Relaxed structures from a DFT study of an O vacancy near the interface of SiO2 on Si3N4

They can include metastable forms and reference structures, such as a clean host or a free molecule. Learned potentials proposed many of the starting structures, and made any amorphous part.

A periodic cell (H11N81O74Si97, charge +2), relaxed in r2SCAN:
263
Lattice="11.3 0 0 0 11.3 0 0.0291 0.0511 25.4063" pbc="T T T"
Si 0.984 7.92 0.014
O 8.395 8.907 0.031
O 6.245 10.146 0.116
Si 6.831 8.636 0.231
Si 3.188 9.719 0.311
O 10.514 10.7 0.28
N 9.047 5.814 0.378
N 1.522 6.356 0.419
N 10.657 8.035 0.442
Si 9.713 2.374 0.722
O 4.981 5.925 0.804
N 4.158 8.357 0.843
N 1.658 9.239 0.897
Si 6.131 4.807 1.036
Si 1.157 2.114 1.096
O 11.123 3.142 1.114
N 3.752 11.147 1.092
N 8.291 3.126 1.215
Si 3.503 3.857 1.319
Si 9.679 6.956 1.28
Si 5.489 10.93 1.27
N 6.274 1.043 1.61
O 2.596 2.556 1.674
N 5.11 3.523 1.706
N 9.31 0.955 1.846
N 6.617 7.99 1.846
Si 10.649 11.187 1.853
Si 7.786 1.628 2.011
Si 1.43 6.045 2.076
N 0.687 0.942 2.225
N 2.769 4.987 2.361
N 7.111 5.302 2.409
Si 5.01 8.429 2.382
Si 1.284 9.197 2.584
Si 5.544 2.179 2.717
Si 8.085 3.929 2.72
N 10.976 9.833 2.84
N 5.19 10.072 2.799
Si 7.363 6.924 2.948
N 9.146 7.166 2.926
Si 3.743 11.042 2.884
H 10.24 9.156 3.001
N 1.4 7.538 3.091
N 7.124 2.584 3.365
Si 11.121 4.678 3.368
H 3.678 6.832 3.452
N 2.38 10.18 3.513
N 4.321 1.287 3.632
N 9.563 3.947 3.627
N 4.405 7.487 3.707
N 0.934 3.429 3.799
H 9.71 1.568 3.863
Si 0.727 1.716 3.854
Si 2.435 4.248 3.869
N 10.473 1.339 4.482
Si 9.695 6.74 4.551
N 6.841 7.292 4.612
N 11.184 6.016 4.651
Si 1.359 6.934 4.749
N 2.439 5.683 4.756
N 1.975 1.139 4.924
N 3.469 3.53 5.03
Si 3.547 1.862 5.115
Si 1.904 10.713 5.098
H 7.428 2.461 5.162
N 8.526 5.541 5.188
Si 5.238 7.169 5.174
Si 9.108 3.951 5.357
N 0.338 10.388 5.669
Si 10.295 0.301 5.767
N 8.081 2.71 5.917
N 9.271 7.791 5.857
Si 3.314 4.986 5.99
Si 7.821 6.827 5.969
N 4.876 5.664 6.056
N 1.861 7.712 6.237
N 3.094 10.141 6.235
H 10.964 4.896 6.291
N 8.931 10.684 6.275
H 5.571 10.635 6.436
N 10.257 4.226 6.583
N 5.074 8.243 6.574
N 4.205 1.521 6.689
Si 3.355 8.533 6.809
Si 9.308 9.093 6.911
Si 4.302 11.123 6.979
N 10.765 0.859 7.286
N 2.279 5.178 7.391
N 7.027 6.544 7.432
Si 0.379 10.635 7.371
Si 7.482 2.49 7.515
Si 5.813 5.258 7.465
N 6.076 3.535 7.638
Si 1.828 6.803 7.762
N 7.712 9.164 7.757
Si 7.993 10.903 7.754
N 6.816 0.872 7.914
Si 6.361 8.127 7.901
N 10.764 9.3 7.963
Si 4.683 2.544 8.092
N 1.644 0.203 8.152
Si 10.245 3.809 8.227
N 0.577 3.169 8.27
N 3.184 7.696 8.342
Si 0.54 1.486 8.405
N 8.932 2.726 8.482
Si 1.968 4.074 8.652
N 4.23 10.836 8.703
N 3.265 3.081 8.878
N 4.914 5.536 8.871
N 0.587 6.962 8.949
Si 5.675 0.372 9.248
N 8.894 11.192 9.192
Si 0.238 8.614 9.317
Si 2.612 10.971 9.447
N 10.207 4.891 9.548
Si 4.315 7.009 9.476
N 5.634 8.14 9.488
Si 9.401 1.499 9.605
H 5.256 4.962 9.636
N 5.106 1.862 9.709
N 1.707 9.54 9.869
N 11.097 1.292 9.962
H 9.341 4.894 10.07
N 1.693 4.823 10.176
Si 0.237 5.749 10.213
N 6.489 10.644 10.289
Si 3.578 2.301 10.433
N 2.418 0.998 10.669
Si 8.063 11.188 10.697
N 10.908 8.697 10.903
Si 5.875 9.147 10.87
N 8.438 1.596 10.993
N 3.851 6.492 11.048
H 8.791 7.074 11.037
Si 0.653 0.872 11.393
Si 2.917 5.017 11.376
Si 1.184 9.211 11.484
N 3.673 3.48 11.715
N 11.155 6.264 11.836
Si 9.958 7.558 11.787
O 7.056 8.75 11.939
N 4.463 9.185 11.911
N 8.714 10.767 12.242
Si 3.767 7.644 12.336
N 0.965 10.685 12.274
N 2.033 8.005 12.4
Si 9.087 1.183 12.513
N 10.791 1.611 12.591
O 2.21 5.406 12.792
O 5.609 4.753 12.922
Si 1.14 6.613 12.952
Si 7.445 9.945 13.024
N 6.094 11.071 13.03
Si 4.544 3.546 13.269
N 9.609 8.174 13.338
Si 4.611 10.26 13.326
O 3.262 11.146 13.526
O 5.424 2.247 13.578
H 10.208 8.962 13.569
O 8.051 1.638 13.694
N 4.653 7.058 13.756
Si 1.704 10.755 13.821
Si 6.013 5.966 13.922
O 7.456 6.762 13.896
Si 6.512 1.149 13.973
Si 0.127 1.904 14.139
O 1.246 3.056 14.147
O 0.82 6.888 14.521
Si 8.409 7.944 14.546
O 0.881 0.553 14.629
O 3.622 3.747 14.624
O 1.529 9.417 14.672
N 7.566 9.449 14.667
N 4.844 9.548 14.896
O 10.278 2.247 15.194
O 6.189 5.155 15.323
Si 4.513 7.918 15.258
Si 2.261 3.277 15.414
O 6.378 0.531 15.48
Si 1.524 8.019 15.476
Si 6.275 10.192 15.654
O 3.044 7.619 15.84
O 9.118 7.767 15.979
O 2.418 1.856 16.234
O 5.642 7.4 16.323
O 1.52 4.351 16.423
Si 6.328 5.961 16.72
Si 10.228 2.013 16.794
O 10.504 5.775 16.802
O 0.8 8.238 16.889
O 8.717 1.589 17.101
O 0.058 0.958 17.239
Si 9.306 6.766 17.237
O 7.826 6.081 17.327
O 6.118 9.948 17.252
Si 1.665 0.896 17.371
Si 0.218 4.659 17.389
O 1.944 10.573 17.485
O 10.588 3.361 17.575
O 5.454 5.139 17.758
Si 1.189 9.257 18.109
O 4.647 2.803 18.39
Si 7.944 1.789 18.499
O 7.25 3.252 18.589
Si 5.796 10.775 18.62
O 6.808 0.699 18.668
O 2.224 1.585 18.73
Si 5.775 3.912 18.748
O 9.681 7.467 18.663
O 11.056 9.7 18.732
O 4.343 0.168 18.762
O 0.638 5.116 18.866
Si 3.79 1.649 19.14
O 2.058 8.407 19.212
Si 9.958 8.816 19.537
O 9.045 1.458 19.629
O 8.524 9.517 19.762
O 5.997 9.84 19.933
O 5.708 4.616 20.197
O 3.791 6.545 20.202
Si 0.715 4.965 20.471
Si 2.463 7.454 20.479
O 3.882 2.097 20.692
O 1.798 3.793 20.743
Si 7.34 9.82 20.84
O 1.271 6.43 20.938
O 10.589 8.728 21.049
Si 4.786 5.598 21.087
Si 8.955 0.968 21.165
O 10.605 4.535 21.21
O 10.251 0.069 21.531
Si 3.095 3.23 21.528
O 7.667 11.3 21.463
O 2.84 8.415 21.748
O 8.916 2.383 21.95
O 3.942 4.539 21.988
O 5.704 6.535 22.014
O 7.217 8.708 22.018
Si 10.812 9.97 22.091
Si 9.99 3.53 22.362
O 1.081 10.237 22.406
O 2.621 2.458 22.851
O 11.236 2.662 22.911
Si 6.765 7.391 22.861
Si 2.145 9.167 22.979
O 8.052 6.484 23.248
O 10.036 9.533 23.456
Si 1.323 2.94 23.644
O 9.263 4.283 23.6
O 1.358 4.616 23.745
O 1.229 8.113 23.837
O 3.529 6.59 24.111
O 3.184 9.795 24.077
Si 8.317 5.334 24.383
N 6.079 7.774 24.405
Si 2.408 5.495 24.618
H 9.791 1.912 24.768
O 1.351 1.944 24.933
O 6.872 4.761 24.966
Si 9.914 9.414 25.038
Si 4.663 7.162 25.148
O 3.289 4.261 25.192

A periodic cell (H11N81O74Si97, charge +2), relaxed in r2SCAN:
263
Lattice="11.3 0 0 0 11.3 0 0.0291 0.0511 25.4063" pbc="T T T"
O 6.302 10.193 0.102
Si 6.869 8.668 0.24
N 1.784 6.468 0.283
Si 3.193 9.8 0.268
O 10.404 10.68 0.324
Si 9.832 2.632 0.522
N 10.715 7.906 0.513
N 8.792 3.957 0.806
N 4.171 8.456 0.807
N 1.638 9.331 0.818
O 0.041 3.128 0.858
O 4.905 6.063 0.871
Si 1.275 2.047 0.995
Si 6.024 4.953 1.145
N 3.755 11.219 1.061
Si 5.47 10.932 1.231
Si 3.49 3.868 1.299
N 6.277 1.068 1.559
N 9.348 1.276 1.682
O 2.659 2.536 1.659
Si 10.604 0.021 1.808
N 5.08 3.638 1.787
Si 1.519 6.074 1.872
N 6.644 8.088 1.862
Si 7.781 1.496 2.063
N 11.184 5.608 2.069
Si 10.562 7.25 2.104
N 0.692 0.986 2.167
N 2.708 4.98 2.305
N 7.182 5.471 2.328
Si 5.019 8.49 2.372
Si 8.236 4.139 2.494
Si 1.264 9.358 2.499
Si 5.561 2.264 2.652
N 10.889 9.885 2.741
N 5.2 10.138 2.781
Si 3.765 11.11 2.872
N 7.246 2.754 3.039
Si 7.44 7.084 2.996
N 1.087 7.639 2.97
N 9.2 7.293 3.133
H 3.705 6.848 3.443
Si 10.991 4.689 3.495
N 2.381 10.235 3.473
N 4.386 1.367 3.617
N 0.87 3.48 3.74
N 9.483 3.948 3.655
N 4.358 7.582 3.686
H 10.669 9.893 3.734
Si 0.705 1.752 3.805
Si 2.371 4.298 3.839
H 9.728 1.94 4.083
N 10.432 1.27 4.364
N 6.81 7.44 4.614
N 2.411 5.776 4.65
N 11.142 6.014 4.731
Si 9.636 6.73 4.746
N 1.982 1.19 4.835
Si 1.278 6.974 4.752
N 3.409 3.605 4.984
Si 3.537 1.94 5.096
Si 1.889 10.769 5.084
H 7.205 2.516 5.224
N 8.393 5.574 5.184
Si 5.212 7.295 5.174
Si 8.943 4.002 5.38
N 0.297 10.453 5.605
Si 10.235 0.361 5.773
N 7.954 2.702 5.883
Si 3.265 5.081 5.942
N 4.828 5.741 6.009
Si 7.721 6.869 5.993
N 9.226 7.765 6.017
H 10.927 4.733 6.247
N 1.806 7.764 6.197
N 3.051 10.189 6.208
H 5.525 10.734 6.347
N 8.887 10.707 6.274
N 10.175 4.112 6.521
N 5.029 8.35 6.561
N 4.157 1.584 6.66
Si 3.319 8.575 6.809
Si 4.271 11.177 6.945
Si 9.248 9.128 6.982
N 10.732 0.9 7.271
N 2.208 5.213 7.323
Si 0.334 10.676 7.346
Si 5.728 5.312 7.448
N 6.929 6.596 7.447
Si 7.417 2.51 7.535
N 6.025 3.587 7.625
Si 1.768 6.837 7.739
N 7.64 9.217 7.777
Si 7.933 10.95 7.761
N 6.741 0.904 7.899
Si 6.273 8.191 7.899
N 10.742 9.344 7.952
N 1.604 0.227 8.124
Si 4.641 2.59 8.089
N 0.563 3.179 8.244
Si 10.222 3.782 8.177
N 3.122 7.716 8.308
Si 0.508 1.518 8.418
N 8.881 2.72 8.466
Si 1.922 4.099 8.61
N 4.188 10.872 8.663
N 4.817 5.566 8.846
N 3.229 3.124 8.862
N 0.531 6.999 8.925
Si 5.622 0.397 9.243
N 8.833 11.217 9.191
Si 0.217 8.654 9.314
Si 2.565 10.99 9.428
N 10.184 4.882 9.491
Si 4.238 7.045 9.464
N 5.552 8.182 9.487
Si 9.358 1.51 9.617
H 5.171 4.994 9.606
N 5.06 1.893 9.693
H 9.284 4.982 9.942
N 1.677 9.57 9.868
N 11.052 1.298 9.969
N 1.668 4.866 10.136
Si 0.194 5.76 10.174
N 6.423 10.677 10.305
Si 3.528 2.326 10.413
N 2.38 1.017 10.644
Si 8.011 11.208 10.697
N 10.877 8.726 10.893
Si 5.822 9.168 10.881
N 8.399 1.612 11.009
N 3.814 6.509 11.044
H 8.762 7.101 10.998
Si 0.611 0.878 11.39
Si 2.877 5.032 11.355
Si 1.158 9.229 11.478
N 3.638 3.493 11.704
N 11.113 6.268 11.803
Si 9.933 7.572 11.753
O 7.017 8.757 11.93
N 4.428 9.187 11.945
N 8.671 10.771 12.237
Si 3.733 7.642 12.346
N 0.946 10.696 12.283
N 1.995 8.011 12.403
Si 9.047 1.183 12.524
N 10.752 1.602 12.613
O 2.162 5.405 12.772
O 5.598 4.736 12.913
Si 1.092 6.613 12.928
Si 7.421 9.934 13.03
N 6.066 11.053 13.07
Si 4.523 3.535 13.254
N 9.59 8.176 13.313
Si 4.588 10.24 13.371
H 10.167 8.986 13.524
O 5.396 2.232 13.592
O 3.237 11.12 13.579
O 8.023 1.623 13.726
N 4.642 7.04 13.758
Si 1.67 10.734 13.831
Si 6.005 5.95 13.909
O 7.448 6.75 13.89
Si 6.483 1.133 14.004
Si 0.103 1.876 14.154
O 1.238 3.015 14.158
O 0.779 6.864 14.509
Si 8.413 7.926 14.534
O 3.605 3.741 14.617
O 0.85 0.526 14.654
O 1.477 9.397 14.69
N 7.568 9.427 14.675
N 4.84 9.518 14.943
O 10.288 2.22 15.248
O 6.198 5.135 15.31
Si 4.501 7.883 15.268
Si 2.266 3.23 15.411
O 6.364 0.504 15.517
Si 1.498 7.984 15.462
Si 6.284 10.157 15.677
O 3.02 7.582 15.815
O 9.148 7.716 15.957
O 2.465 1.804 16.223
O 5.596 7.337 16.363
O 1.514 4.272 16.454
Si 6.332 5.915 16.718
Si 10.279 1.933 16.837
O 10.498 5.694 16.813
O 0.824 8.178 16.911
O 8.795 1.422 17.157
Si 9.323 6.724 17.223
O 0.139 0.908 17.279
O 7.829 6.072 17.333
O 6.197 9.875 17.284
Si 1.747 0.827 17.364
Si 0.213 4.588 17.412
O 2.022 10.499 17.483
O 10.592 3.286 17.641
O 5.524 5.021 17.759
Si 1.3 9.17 18.119
O 4.781 2.659 18.373
Si 8.018 1.652 18.544
O 7.357 3.133 18.599
O 2.349 1.487 18.723
Si 5.881 3.797 18.735
O 9.739 7.414 18.652
Si 5.894 10.627 18.697
O 6.878 0.577 18.774
O 11.201 9.604 18.828
O 0.644 5.073 18.887
O 4.437 11.315 18.863
Si 3.91 1.527 19.139
O 2.226 8.299 19.178
Si 10.067 8.717 19.571
O 9.107 1.32 19.689
O 8.644 9.434 19.824
O 6.122 9.66 20.002
O 5.827 4.501 20.193
O 4.039 6.544 20.324
Si 0.822 4.91 20.475
Si 2.647 7.396 20.479
O 4.008 2.036 20.674
O 1.913 3.736 20.706
O 1.461 6.351 20.931
Si 7.463 9.637 20.925
Si 4.997 5.503 21.146
O 10.666 8.598 21.105
Si 9.004 0.826 21.216
O 10.722 4.473 21.27
Si 3.217 3.176 21.483
O 7.735 11.136 21.559
O 10.296 11.247 21.605
O 2.963 8.414 21.722
O 9.011 2.265 21.978
O 4.066 4.468 21.994
O 6.045 6.249 22.14
O 7.457 8.463 22.089
Si 10.897 9.854 22.129
O 1.166 10.223 22.334
Si 10.077 3.425 22.364
O 2.732 2.396 22.795
Si 2.238 9.18 22.919
O 0.029 2.608 22.968
Si 6.977 7.208 23.048
O 10.224 9.402 23.543
Si 1.461 2.872 23.619
O 9.257 4.133 23.602
O 1.494 4.562 23.713
O 8.169 6.324 23.829
O 1.302 8.126 23.76
O 3.692 6.576 23.98
O 3.238 9.836 24.037
N 6.117 7.797 24.423
Si 2.564 5.498 24.503
Si 8.248 4.862 24.625
H 9.746 1.973 24.667
O 1.578 1.807 24.86
O 6.679 4.654 25.07
Si 4.673 7.247 25.119
Si 9.953 9.302 25.113
O 3.413 4.274 25.163
Si 1.066 8 25.335
O 8.441 8.919 25.363

A periodic cell (H11N81O74Si97, charge +1, net moment 1 μB), relaxed in r2SCAN:
263
Lattice="11.3 0 0 0 11.3 0 0.0291 0.0511 25.4063" pbc="T T T"
O 6.286 10.139 0.132
Si 6.852 8.623 0.243
N 1.784 6.445 0.297
N 10.675 7.789 0.33
Si 3.185 9.708 0.296
O 10.506 10.545 0.298
Si 9.634 2.214 0.645
O 4.987 5.917 0.77
N 4.175 8.35 0.805
N 1.642 9.227 0.849
O 11.085 2.902 0.902
Si 1.164 1.982 1.033
Si 6.131 4.825 1.092
N 3.743 11.124 1.086
Si 9.909 6.489 1.235
N 8.309 3.066 1.254
Si 3.475 3.819 1.303
Si 5.476 10.9 1.267
N 6.238 1.031 1.585
O 2.557 2.523 1.665
N 5.092 3.521 1.717
N 9.254 0.834 1.808
N 6.615 7.95 1.835
N 11.163 5.466 1.925
Si 1.493 6.107 1.911
Si 10.617 11.086 1.851
Si 7.759 1.561 2.029
N 0.663 0.858 2.203
N 2.694 4.951 2.308
N 7.123 5.261 2.447
Si 5.011 8.399 2.364
Si 1.286 9.157 2.548
Si 5.506 2.145 2.705
Si 8.031 3.848 2.757
N 10.959 9.73 2.832
N 5.189 10.039 2.793
Si 7.399 6.911 2.932
N 9.138 7.053 2.867
H 10.255 8.997 2.852
Si 3.735 10.998 2.876
N 1.466 7.508 3.038
N 7.078 2.514 3.383
Si 10.969 4.604 3.396
H 3.66 6.829 3.463
N 2.361 10.151 3.495
N 4.295 1.25 3.619
N 0.863 3.417 3.72
N 9.47 3.851 3.703
N 4.424 7.451 3.689
Si 0.695 1.683 3.807
Si 2.375 4.23 3.825
H 9.671 1.583 3.886
N 10.452 1.293 4.449
Si 9.688 6.735 4.501
N 11.172 5.975 4.6
N 6.862 7.248 4.6
N 2.43 5.653 4.714
Si 1.359 6.904 4.689
N 1.94 1.124 4.887
N 3.42 3.504 4.973
Si 3.511 1.841 5.091
Si 1.88 10.692 5.079
H 7.4 2.388 5.189
Si 5.248 7.149 5.165
N 8.539 5.518 5.254
Si 9.045 3.898 5.399
N 0.318 10.385 5.665
Si 10.278 0.29 5.764
N 9.283 7.781 5.83
N 8.045 2.653 5.946
Si 3.302 4.961 5.949
N 4.867 5.63 6.029
Si 7.824 6.839 5.978
N 1.853 7.689 6.181
N 3.072 10.132 6.218
H 10.914 4.903 6.276
N 8.912 10.674 6.265
H 5.547 10.657 6.416
N 5.08 8.248 6.533
N 10.201 4.25 6.601
N 4.166 1.521 6.671
Si 3.358 8.51 6.768
Si 9.308 9.087 6.894
Si 4.275 11.12 6.963
N 10.739 0.855 7.285
N 2.265 5.161 7.354
N 7.007 6.538 7.424
Si 0.364 10.637 7.367
Si 7.447 2.465 7.547
Si 5.788 5.25 7.45
N 6.054 3.525 7.644
Si 1.822 6.793 7.72
N 7.705 9.145 7.743
Si 7.98 10.888 7.752
N 6.79 0.854 7.913
Si 6.33 8.128 7.868
N 10.761 9.29 7.948
N 1.629 0.213 8.142
Si 4.653 2.535 8.08
N 0.55 3.177 8.237
Si 10.222 3.808 8.253
N 3.17 7.68 8.298
Si 0.52 1.494 8.394
N 8.912 2.721 8.491
Si 1.947 4.071 8.625
N 4.21 10.835 8.69
N 3.238 3.072 8.87
N 4.891 5.532 8.858
N 0.583 6.954 8.926
Si 5.653 0.363 9.238
N 8.881 11.177 9.186
Si 0.239 8.609 9.301
Si 4.287 7.014 9.443
Si 2.591 10.966 9.437
N 5.61 8.145 9.466
Si 9.397 1.477 9.595
N 10.19 4.897 9.56
H 5.257 4.978 9.627
N 5.083 1.855 9.7
N 1.693 9.544 9.864
N 11.089 1.303 9.962
H 9.341 4.881 10.108
N 1.685 4.82 10.158
Si 0.236 5.754 10.199
N 6.47 10.643 10.288
Si 3.557 2.296 10.423
N 2.406 0.992 10.669
Si 8.051 11.183 10.683
N 10.894 8.69 10.883
Si 5.862 9.141 10.854
N 8.432 1.59 10.984
N 3.837 6.5 11.03
H 8.781 7.059 11.037
Si 0.642 0.874 11.382
Si 2.909 5.022 11.354
Si 1.165 9.217 11.469
N 3.662 3.482 11.706
N 11.152 6.257 11.829
Si 9.957 7.552 11.768
O 7.043 8.75 11.931
N 4.458 9.186 11.91
N 8.703 10.766 12.235
Si 3.754 7.648 12.321
N 0.936 10.684 12.274
N 2.021 8.015 12.398
Si 9.076 1.183 12.502
N 10.78 1.614 12.599
O 2.208 5.412 12.777
O 5.601 4.753 12.93
Si 1.134 6.617 12.939
Si 7.435 9.947 13.012
N 6.086 11.076 13.029
Si 4.524 3.55 13.261
N 9.612 8.174 13.322
Si 4.608 10.259 13.323
H 10.194 8.98 13.53
O 3.254 11.136 13.517
O 5.401 2.251 13.592
O 8.036 1.651 13.68
N 4.652 7.067 13.749
Si 1.693 10.754 13.804
Si 6.009 5.975 13.917
O 7.458 6.765 13.893
Si 6.502 1.156 13.965
Si 0.11 1.902 14.148
O 1.187 3.096 14.203
O 0.821 6.882 14.517
Si 8.416 7.951 14.531
O 0.912 0.575 14.624
O 3.595 3.763 14.616
O 1.506 9.426 14.674
N 7.571 9.453 14.658
N 4.848 9.565 14.906
O 10.251 2.178 15.217
Si 4.515 7.934 15.245
O 6.192 5.177 15.328
Si 2.248 3.302 15.432
O 6.389 0.541 15.477
Si 1.523 8.022 15.462
Si 6.29 10.201 15.652
O 3.046 7.63 15.824
O 9.136 7.774 15.962
O 2.442 1.877 16.239
O 5.639 7.424 16.325
O 1.532 4.369 16.478
Si 6.333 5.992 16.719
Si 10.257 1.986 16.82
O 10.508 5.799 16.855
O 0.822 8.24 16.891
O 8.78 1.517 17.202
Si 9.31 6.808 17.247
O 0.112 0.962 17.269
O 7.827 6.126 17.338
O 6.184 9.974 17.264
Si 1.718 0.896 17.372
Si 0.215 4.67 17.43
O 2.003 10.572 17.471
O 10.588 3.364 17.562
O 5.465 5.165 17.76
Si 1.253 9.254 18.1
O 4.696 2.802 18.348
O 7.287 3.275 18.54
Si 7.986 1.813 18.569
Si 5.863 10.78 18.644
O 2.285 1.575 18.734
Si 5.81 3.922 18.72
O 9.67 7.546 18.661
O 11.135 9.721 18.74
O 4.401 0.165 18.764
O 6.855 0.72 18.751
O 0.591 5.105 18.928
Si 3.854 1.652 19.122
O 2.145 8.388 19.177
Si 10.003 8.881 19.543
O 9.037 1.589 19.77
O 8.595 9.631 19.792
O 6.064 9.852 19.966
O 5.762 4.599 20.181
O 3.928 6.603 20.287
Si 0.774 4.988 20.528
Si 2.564 7.486 20.483
O 3.972 2.128 20.661
O 1.88 3.825 20.737
O 1.379 6.451 20.94
Si 7.405 9.87 20.886
O 10.635 8.782 21.049
Si 4.917 5.602 21.124
Si 8.964 1.059 21.297
O 10.699 4.582 21.354
O 7.681 0.056 21.54
Si 3.18 3.249 21.51
O 10.244 0.123 21.631
O 2.896 8.514 21.704
O 4.041 4.54 21.998
O 5.957 6.44 22.029
O 7.32 8.711 22.028
O 8.959 2.476 22.116
Si 10.831 10.002 22.129
O 1.105 10.306 22.4
Si 10.077 3.598 22.529
O 2.696 2.435 22.8
Si 6.911 7.397 22.915
Si 2.179 9.23 22.945
O 11.294 2.654 23.01
O 8.251 6.616 23.446
O 10.079 9.476 23.464
Si 1.433 2.897 23.657
O 1.466 4.584 23.716
O 1.267 8.141 23.745
O 9.464 4.411 23.823
O 3.681 6.537 23.974
O 3.212 9.823 24.061
N 6.114 7.786 24.39
Si 2.549 5.481 24.536
Si 8.547 5.508 24.631
H 9.524 1.764 24.689
O 1.534 1.837 24.889
Si 9.939 9.24 25.043
O 7.085 4.919 25.131
Si 4.7 7.164 25.104
O 3.369 4.222 25.161
Si 1.048 7.954 25.328
O 8.432 8.876 25.402
